Relaxed structures: Fm-3m NaBr(100) on P4/nmm ThOTe(001)

5 cells of NaBr(100) on 5 of ThOTe(001), with [03-1] along [120]; the film is strained by −0.8% and −0.8% in the plane and +0.5% along its normal. The learned potential PET-MAD placed the film on the substrate, for up to three pairs of terminations. DFT then relaxed up to 6 Å on each side of the interface, with the rest of the substrate held and the rest of the film rigid, and the same atoms of each slab alone.

The interface (35 Br, 35 Na, 30 O, 30 Te and 30 Th atoms), relaxed in r2SCAN+rVV10:
160
Lattice="4.1307 8.2614 0 -8.2614 4.1307 0 0 0 56" pbc="T T F"
Te -6.199 4.131 6.949
Te -2.068 4.131 6.949
Te 2.063 4.131 6.949
Te -2.068 8.262 6.949
Te 2.063 8.262 6.949
Th -0.004 2.065 8.5
Th -4.135 6.196 8.5
Th -0.004 6.196 8.5
Th -4.135 10.326 8.5
Th -0.004 10.326 8.5
O 0 -0.001 9.741
O -2.066 2.066 9.742
O -4.131 4.13 9.741
O 0 4.13 9.741
O -6.197 6.196 9.742
O -2.066 6.196 9.742
O 2.065 6.196 9.742
O -4.131 8.261 9.741
O 0 8.261 9.741
O -2.066 10.327 9.742
Th -6.199 4.132 11.01
Th -2.068 4.132 11.01
Th 2.063 4.132 11.01
Th -2.068 8.262 11.01
Th 2.063 8.262 11.01
Te -4.131 2.065 12.478
Te 0 2.065 12.478
Te -4.131 6.196 12.478
Te 0 6.196 12.478
Te -4.131 10.327 12.478
Te -6.196 4.131 14.605
Te -2.065 4.131 14.605
Te 2.065 4.131 14.605
Te -2.065 8.261 14.605
Te 2.065 8.261 14.605
Th -4.131 2.065 16.094
Th 0 2.065 16.094
Th -4.131 6.196 16.094
Th 0 6.196 16.094
Th -4.131 10.327 16.094
O 0 0 17.375
O -2.065 2.065 17.375
O -4.131 4.131 17.375
O 0 4.131 17.375
O -6.196 6.196 17.375
O -2.065 6.196 17.375
O 2.065 6.196 17.375
O -4.131 8.261 17.375
O 0 8.261 17.375
O -2.065 10.327 17.375
Th -6.196 4.131 18.655
Th -2.065 4.131 18.655
Th 2.065 4.131 18.655
Th -2.065 8.261 18.655
Th 2.065 8.261 18.655
Te -4.131 2.065 20.144
Te 0 2.065 20.144
Te -4.131 6.196 20.144
Te 0 6.196 20.144
Te -4.131 10.327 20.144
Te -6.196 4.131 22.272
Te -2.065 4.131 22.272
Te 2.065 4.131 22.272
Te -2.065 8.261 22.272
Te 2.065 8.261 22.272
Th -0.001 6.196 23.742
Th -4.13 2.068 23.752
Th 0 2.063 23.752
Th -4.133 6.196 23.754
Th -4.129 10.326 23.75
O -2.063 2.064 25.013
O -4.128 4.135 25.006
O -0.002 4.14 25.026
O -6.204 6.198 25.009
O -2.057 6.199 25.023
O 2.059 6.194 25.029
O -4.132 8.263 25.014
O 0.004 8.255 25.025
O -2.061 10.323 25.011
O -4.134 12.383 25.013
Th -6.197 4.129 26.286
Th -2.067 4.134 26.281
Th 2.062 4.129 26.281
Th -2.064 8.263 26.281
Th 2.067 8.26 26.281
Te -0.003 2.05 27.842
Te -4.123 2.087 27.836
Te -4.149 6.195 27.829
Te -0.004 6.201 27.895
Te -4.112 10.316 27.85
Br -6.426 4.231 31.099
Br -0.689 3.426 31.323
Br 2.623 5.865 31.335
Na -3.559 3.813 31.364
Na -0.244 6.293 31.382
Br -3.111 6.738 31.374
Na -6.026 7.113 31.373
Na 3.073 8.778 31.374
Br 0.183 9.156 31.376
Na -2.729 9.614 31.362
Na -6.438 4.23 34.227
Na -0.671 3.411 34.267
Br -3.567 3.821 34.279
Na 2.639 5.877 34.271
Br -0.245 6.292 34.311
Na -3.131 6.719 34.284
Br -6.036 7.106 34.277
Br 3.078 8.774 34.278
Na 0.171 9.18 34.285
Br -2.726 9.621 34.281
Br -0.66 3.405 37.236
Na -3.552 3.818 37.236
Br -6.444 4.231 37.236
Br 2.644 5.884 37.236
Na -0.247 6.297 37.236
Br -3.139 6.71 37.236
Na -6.03 7.123 37.236
Na 3.057 8.775 37.236
Br 0.166 9.188 37.236
Na -2.726 9.601 37.236
Na -0.66 3.405 40.197
Br -3.552 3.818 40.197
Na -6.444 4.231 40.197
Na 2.644 5.884 40.197
Br -0.247 6.297 40.197
Na -3.139 6.71 40.197
Br -6.03 7.123 40.197
Br 3.057 8.775 40.197
Na 0.166 9.188 40.197
Br -2.726 9.601 40.197
Br -0.66 3.405 43.158
Na -3.552 3.818 43.158
Br -6.444 4.231 43.158
Br 2.644 5.884 43.158
Na -0.247 6.297 43.158
Br -3.139 6.71 43.158
Na -6.03 7.123 43.158
Na 3.057 8.775 43.158
Br 0.166 9.188 43.158
Na -2.726 9.601 43.158
Na -0.649 3.409 46.137
Br -3.548 3.817 46.101
Na -6.432 4.235 46.137
Na 2.655 5.887 46.137
Br -0.244 6.295 46.101
Na -3.128 6.714 46.137
Br -6.027 7.121 46.101
Br 3.061 8.774 46.101
Na 0.177 9.192 46.137
Br -2.722 9.6 46.101
Na -3.546 3.817 49.007
Na -0.241 6.296 49.007
Na -6.024 7.122 49.007
Na 3.063 8.774 49.007
Na -2.72 9.6 49.007
Br -0.655 3.402 49.143
Br -6.438 4.228 49.143
Br 2.65 5.88 49.143
Br -3.134 6.706 49.143
Br 0.171 9.185 49.143

The strained slab of Fm-3m NaBr(100) alone (35 Br and 35 Na atoms), relaxed in r2SCAN+rVV10:
70
Lattice="4.1307 8.2614 0 -8.2614 4.1307 0 0 0 32" pbc="T T F"
Br -0.66 3.407 7.055
Br -6.449 4.235 7.06
Br 2.648 5.886 7.058
Br -3.141 6.71 7.059
Br 0.163 9.188 7.059
Na -3.558 3.817 7.192
Na -0.247 6.298 7.195
Na -6.034 7.13 7.197
Na 3.06 8.778 7.193
Na -2.735 9.598 7.2
Na -0.67 3.407 10.05
Br -3.558 3.821 10.093
Na -6.445 4.236 10.054
Na 2.642 5.887 10.054
Br -0.25 6.299 10.093
Na -3.141 6.71 10.052
Br -6.033 7.123 10.093
Br 3.051 8.778 10.096
Na 0.159 9.19 10.052
Br -2.73 9.603 10.094
Br -0.667 3.409 13.038
Na -3.559 3.822 13.038
Br -6.45 4.235 13.038
Br 2.637 5.888 13.038
Na -0.254 6.301 13.038
Br -3.146 6.714 13.038
Na -6.037 7.127 13.038
Na 3.05 8.779 13.038
Br 0.159 9.192 13.038
Na -2.733 9.605 13.038
Na -0.667 3.409 15.999
Br -3.559 3.822 15.999
Na -6.45 4.235 15.999
Na 2.637 5.888 15.999
Br -0.254 6.301 15.999
Na -3.146 6.714 15.999
Br -6.037 7.127 15.999
Br 3.05 8.779 15.999
Na 0.159 9.192 15.999
Br -2.733 9.605 15.999
Br -0.667 3.409 18.96
Na -3.559 3.822 18.96
Br -6.45 4.235 18.96
Br 2.637 5.888 18.96
Na -0.254 6.301 18.96
Br -3.146 6.714 18.96
Na -6.037 7.127 18.96
Na 3.05 8.779 18.96
Br 0.159 9.192 18.96
Na -2.733 9.605 18.96
Na -0.656 3.413 21.939
Br -3.555 3.82 21.903
Na -6.439 4.239 21.939
Na 2.648 5.891 21.939
Br -0.251 6.299 21.903
Na -3.135 6.717 21.939
Br -6.034 7.125 21.903
Br 3.054 8.777 21.903
Na 0.17 9.196 21.939
Br -2.729 9.603 21.903
Na -3.553 3.821 24.809
Na -0.248 6.3 24.809
Na -6.031 7.126 24.809
Na 3.056 8.778 24.809
Na -2.727 9.604 24.809
Br -0.662 3.406 24.945
Br -6.445 4.232 24.945
Br 2.643 5.884 24.945
Br -3.14 6.71 24.945
Br 0.164 9.188 24.945
